Relaxed structures from a DFT study of gaseous GeMe(vinyl); name: methyl(vinyl)germanium

They can include metastable forms and fragments. An ion may have rearranged or come apart. Learned potentials proposed many of the starting structures.

The neutral form of GeMe(vinyl) (3 C, 1 Ge and 6 H atoms, singlet), relaxed in ωB97X-D3(BJ):
10
pbc="F F F"
Ge 0.464 0.969 0.742
C -1.377 1.463 0.176
H -1.7 2.431 0.56
H -1.428 1.479 -0.919
H -2.079 0.692 0.514
C 1.639 -1.497 -0.073
C 0.528 -0.765 -0.182
H 2.488 -1.143 0.509
H 1.76 -2.468 -0.55
H -0.297 -1.16 -0.776

The cation of GeMe(vinyl) (3 C, 1 Ge and 6 H atoms, charge +1, doublet), relaxed in ωB97X-D3(BJ):
10
pbc="F F F"
Ge 0.369 0.827 0.073
C -1.332 1.732 0.243
H -1.215 2.808 0.351
H -1.908 1.494 -0.658
H -1.831 1.307 1.119
C 1.643 -1.658 -0.252
C 0.456 -1.054 -0.127
H 2.581 -1.11 -0.241
H 1.715 -2.736 -0.369
H -0.479 -1.611 -0.139

The anion of GeMe(vinyl) (3 C, 1 Ge and 6 H atoms, charge -1, doublet), relaxed in ωB97X-D3(BJ):
10
pbc="F F F"
Ge 1.21 1.238 0.306
C 1.495 -0.605 -0.531
H 2.552 -0.742 -0.782
H 0.907 -0.721 -1.45
H 1.201 -1.406 0.158
C -1.566 0.039 0.303
C -0.743 1.068 0.59
H -1.195 -0.876 -0.154
H -2.638 0.066 0.51
H -1.224 1.939 1.049
